Relaxed crystal structures

In2GeTe (R-3m), relaxed in r2SCAN+rVV10:
{"group": "R-3m", "cell": {"a": 4.12, "c": 48.342}, "sites": [["Ge", "6c", 0, 0, 0.6748], ["In", "6c", 0, 0, 0.7295], ["Te", "6c", 0, 0, 0.4293], ["In", "6c", 0, 0, 0.1457]]}

TlGe3SbTe5 (Cm), relaxed in r2SCAN+rVV10:
{"group": "Cm", "cell": {"a": 14.696, "b": 4.262, "c": 11.069, "beta": 121.14}, "sites": [["Tl", "2a", 0, 0, 0], ["Sb", "2a", 0.1966, 0, 0.782], ["Ge", "2a", 0.4032, 0, 0.5827], ["Ge", "2a", 0.617, 0, 0.4006], ["Ge", "2a", 0.794, 0, 0.1723], ["Te", "2a", -0.008, 0, 0.5044], ["Te", "2a", 0.2059, 0, 0.3254], ["Te", "2a", 0.3919, 0, 0.1202], ["Te", "2a", 0.6099, 0, 0.8974], ["Te", "2a", 0.7939, 0, 0.6874]]}
